Relaxed crystal structures

Na3FeF6 (P21/c), relaxed in r2SCAN:
{"group": "P2_1/n", "cell": {"a": 5.45, "b": 5.725, "c": 7.892, "beta": 90.63}, "sites": [["Fe", "2a", 0, 0, 0], ["Na", "2d", 0, 0, 0.5], ["Na", "4e", 0.5199, 0.9373, 0.2443], ["F", "4e", 0.1224, 0.058, 0.2283], ["F", "4e", 0.7107, 0.1782, 0.0544], ["F", "4e", 0.1686, 0.281, 0.9259]]}

NaFeO2 (Fd-3m), relaxed in r2SCAN:
{"group": "Fd-3m", "origin": 2, "cell": {"a": 8.722}, "sites": [["Na", "16c", 0, 0, 0], ["Fe", "16d", 0.5, 0.5, 0.5], ["O", "32e", 0.2648, 0.2648, 0.2648]]}

Na2FeO3 (Cmc21), relaxed in r2SCAN:
{"group": "Cmc2_1", "cell": {"a": 11.461, "b": 5.714, "c": 4.997}, "sites": [["Na", "8b", 0.1665, 0.1821, 0], ["Fe", "4a", 0, 0.329, 0.4659], ["O", "4a", 0, 0.3712, 0.1094], ["O", "8b", 0.1394, 0.2217, 0.5235]]}

Na2FeO3 (C2/m), relaxed in r2SCAN:
{"group": "C2/m", "cell": {"a": 5.178, "b": 9.246, "c": 5.565, "beta": 107.71}, "sites": [["Na", "2a", 0, 0, 0], ["Na", "2d", 0, 0.5, 0.5], ["Na", "4g", 0, 0.3428, 0], ["Fe", "4h", 0, 0.1638, 0.5], ["O", "4i", 0.2042, 0, 0.709], ["O", "8j", 0.2232, 0.1842, 0.3009]]}

Na2NiFeO4 (P2/c), relaxed in r2SCAN:
{"group": "P2/c", "cell": {"a": 5.084, "b": 3.028, "c": 11.027, "beta": 107.09}, "sites": [["Fe", "2a", 0, 0, 0], ["Ni", "2b", 0.5, 0.5, 0], ["Na", "2e", 0, 0.5265, 0.25], ["Na", "2f", 0.5, 0.0058, 0.25], ["O", "4g", 0.7337, 0.0334, 0.1001], ["O", "4g", 0.2484, 0.5015, 0.0991]]}

Na2MnFeO4 (P2/c), relaxed in r2SCAN:
{"group": "P2/c", "cell": {"a": 5.145, "b": 3.072, "c": 11.095, "beta": 106.87}, "sites": [["Fe", "2a", 0, 0, 0], ["Mn", "2b", 0.5, 0.5, 0], ["Na", "2e", 0, 0.5369, 0.25], ["Na", "2f", 0.5, 0.0078, 0.25], ["O", "4g", 0.7392, 0.0481, 0.1024], ["O", "4g", 0.2461, 0.5001, 0.099]]}

FeO (P4/nmm), relaxed in r2SCAN:
{"group": "P4/nmm", "origin": 2, "cell": {"a": 2.962, "c": 4.378}, "sites": [["Fe", "2c", 0.25, 0.25, 0.2171], ["O", "2c", 0.25, 0.25, 0.7275]]}
